Relaxed surfaces of Sc2GaS (Cmcm)

Miller indices refer to the conventional cell with roughly a = 3.9 Å, b = 20.5 Å, c = 3.8 Å. A slab's termination, or an adsorbate's site, needn't be the most stable one. Unless it was free, the lattice is the bulk crystal's, which may come from another functional.

A (010) slab (2 Ga, 2 S and 4 Sc atoms), relaxed in RPBE:
8
Lattice="3.8272 0 0 0 3.935 0 0 0 22.8353" pbc="T T F"
S 0.957 0 7.316
Sc 2.87 1.968 7.774
Sc 0.957 0 9.956
Ga 2.87 1.968 10.538
Ga 0.957 1.968 12.297
Sc 2.87 0 12.879
Sc 0.957 1.968 15.061
S 2.87 0 15.519

A (010) slab with H added as an adsorbate (4 Ga, 1 H, 4 S and 8 Sc atoms), relaxed in RPBE with the first 8 atoms held:
17
Lattice="3.8272 3.935 0 -3.8272 3.935 0 0 0 22.8353" pbc="T T F"
S -2.87 3.935 6.066
S 0.957 3.935 6.066
Sc -0.957 1.968 6.524
Sc -0.957 5.903 6.524
Sc -2.87 3.935 8.706
Sc 0.957 3.935 8.706
Ga -0.957 1.968 9.288
Ga -0.957 5.903 9.288
Ga 0.957 1.968 11.042
Ga 0.957 5.903 11.069
Sc -0.957 3.935 11.599
Sc 2.87 3.935 11.599
Sc 0.957 5.903 13.861
Sc 0.957 1.968 14.134
S -0.957 3.935 14.182
S 2.87 3.935 14.182
H 0.957 1.968 15.948

A (010) slab with H added as an adsorbate (4 Ga, 1 H, 4 S and 8 Sc atoms), relaxed in RPBE with the first 8 atoms held:
17
Lattice="3.8272 3.935 0 -3.8272 3.935 0 0 0 22.8353" pbc="T T F"
S -2.87 3.935 6.066
S 0.957 3.935 6.066
Sc -0.957 1.968 6.524
Sc -0.957 5.903 6.524
Sc -2.87 3.935 8.706
Sc 0.957 3.935 8.706
Ga -0.957 1.968 9.288
Ga -0.957 5.903 9.288
Ga 0.926 1.968 11.045
Ga 0.987 5.903 11.045
Sc 2.87 3.916 11.58
Sc -0.957 3.954 11.58
Sc 0.64 1.968 13.979
Sc 1.273 5.903 13.979
S 2.87 3.632 14.09
S -0.957 4.238 14.09
H -0.957 1.968 15.222

A (010) slab with OH added as an adsorbate (4 Ga, 1 H, 1 O, 4 S and 8 Sc atoms), relaxed in RPBE with the first 8 atoms held:
18
Lattice="3.8272 3.935 0 -3.8272 3.935 0 0 0 22.8353" pbc="T T F"
S -2.87 3.935 6.066
S 0.957 3.935 6.066
Sc -0.957 1.968 6.524
Sc -0.957 5.903 6.524
Sc -2.87 3.935 8.706
Sc 0.957 3.935 8.706
Ga -0.957 1.968 9.288
Ga -0.957 5.903 9.288
Ga 0.957 5.903 11.042
Ga 0.956 1.968 11.06
Sc -0.955 3.938 11.598
Sc 2.872 3.932 11.598
Sc 0.956 1.968 13.812
S -0.958 3.932 14.17
S 2.869 3.939 14.17
Sc 0.963 5.903 14.362
O 0.919 5.903 16.236
H 0.458 5.903 17.082

A (010) slab with OH added as an adsorbate (4 Ga, 1 H, 1 O, 4 S and 8 Sc atoms), relaxed in RPBE with the first 8 atoms held:
18
Lattice="3.8272 3.935 0 -3.8272 3.935 0 0 0 22.8353" pbc="T T F"
S -2.87 3.935 6.066
S 0.957 3.935 6.066
Sc -0.957 1.968 6.524
Sc -0.957 5.903 6.524
Sc -2.87 3.935 8.706
Sc 0.957 3.935 8.706
Ga -0.957 1.968 9.288
Ga -0.957 5.903 9.288
Ga 0.931 1.965 11.049
Ga 0.982 5.901 11.047
Sc -0.957 3.939 11.577
Sc 2.871 3.925 11.582
Sc 0.626 1.969 14.05
Sc 1.27 5.906 14.044
S 2.876 3.55 14.067
S -0.952 4.264 14.061
O -0.971 1.985 15.577
H -0.973 1.127 16.037

A (010) slab (4 Ga, 4 S and 8 Sc atoms), relaxed in RPBE with the first 8 atoms held:
16
Lattice="3.8272 3.935 0 -3.8272 3.935 0 0 0 22.8353" pbc="T T F"
S -2.87 3.935 6.066
S 0.957 3.935 6.066
Sc -0.957 1.968 6.524
Sc -0.957 5.903 6.524
Sc -2.87 3.935 8.706
Sc 0.957 3.935 8.706
Ga -0.957 1.968 9.288
Ga -0.957 5.903 9.288
Ga 0.956 1.968 11.045
Ga 0.958 5.903 11.045
Sc -0.957 3.936 11.626
Sc 2.87 3.934 11.626
Sc 0.955 1.968 13.805
Sc 0.958 5.903 13.805
S -0.958 3.936 14.266
S 2.869 3.934 14.266

A (010) slab with S2Sc2 beyond the crystal's formula (2 Ga, 4 S and 6 Sc atoms), relaxed in r2SCAN:
12
Lattice="3.7689 0 0 0 3.8859 0 0 0 27.8694" pbc="T T F"
S 2.827 1.943 7.413
Sc 0.942 0 7.651
S 0.942 0 10.066
Sc 2.827 1.943 10.133
Sc 0.942 0 12.563
Ga 2.827 1.943 13.069
Ga 0.942 1.943 14.8
Sc 2.827 0 15.307
Sc 0.942 1.943 17.736
S 2.827 0 17.804
Sc 2.827 0 20.218
S 0.942 1.943 20.456

A (010) slab (2 Ga, 2 S and 4 Sc atoms), relaxed in r2SCAN:
8
Lattice="3.7689 0 0 0 3.8859 0 0 0 22.7279" pbc="T T F"
S 0.942 0 7.33
Sc 2.827 1.943 7.771
Sc 0.942 0 9.944
Ga 2.827 1.943 10.505
Ga 0.942 1.943 12.223
Sc 2.827 0 12.784
Sc 0.942 1.943 14.957
S 2.827 0 15.398
